Relaxed structures from a DFT study of the gas-phase ligand exchange Al(CH3CH(CH3)O)(CH3)2 + Si2H6 → AlH(CH3)2 + CH3CH(CH3)OSiH2SiH3

They can include metastable forms and fragments. Learned potentials proposed many of the starting structures.

A free molecule (3 C, 12 H, 1 O and 2 Si atoms, singlet), relaxed in ωB97X-D3(BJ):
18
pbc="F F F"
C -0.49 -1.68 0.153
H -0.322 -2.53 -0.527
H -1.427 -1.184 -0.142
H -0.614 -2.067 1.177
C 0.682 -0.708 0.104
H 0.782 -0.322 -0.931
C 2 -1.349 0.512
H 1.932 -1.723 1.546
H 2.247 -2.192 -0.152
H 2.818 -0.614 0.464
O 0.418 0.386 0.993
Si -0.001 1.864 0.395
H 1.113 2.434 -0.42
H -0.236 2.744 1.566
Si -1.907 1.752 -0.954
H -2.254 3.109 -1.46
H -3.07 1.215 -0.196
H -1.67 0.865 -2.127

The products' complex (1 Al, 5 C, 19 H, 1 O and 2 Si atoms, singlet), relaxed in ωB97X-D3(BJ):
28
pbc="F F F"
Al 0.965 0.517 -0.886
C 2.199 1.501 0.288
H 2.65 0.857 1.063
H 3.035 1.908 -0.308
H 1.735 2.364 0.799
C -0.078 1.486 -2.24
H 0.53 1.648 -3.148
H -0.408 2.482 -1.898
H -0.976 0.929 -2.559
C -1.582 1.474 0.908
H -2.124 1.42 -0.047
H -0.741 2.175 0.796
H -2.261 1.876 1.676
C -1.094 0.102 1.335
H -1.954 -0.578 1.44
C -0.288 0.116 2.624
H 0.592 0.767 2.521
H -0.911 0.49 3.451
H 0.053 -0.898 2.888
O -0.277 -0.449 0.258
Si 0.043 -2.13 0.147
H 1.526 -0.938 -1.364
H -1.008 -2.684 1.053
H 1.352 -2.442 0.767
Si -0.197 -2.877 -2.037
H -0.751 -1.772 -2.859
H 1.116 -3.317 -2.567
H -1.145 -4.028 -2.102
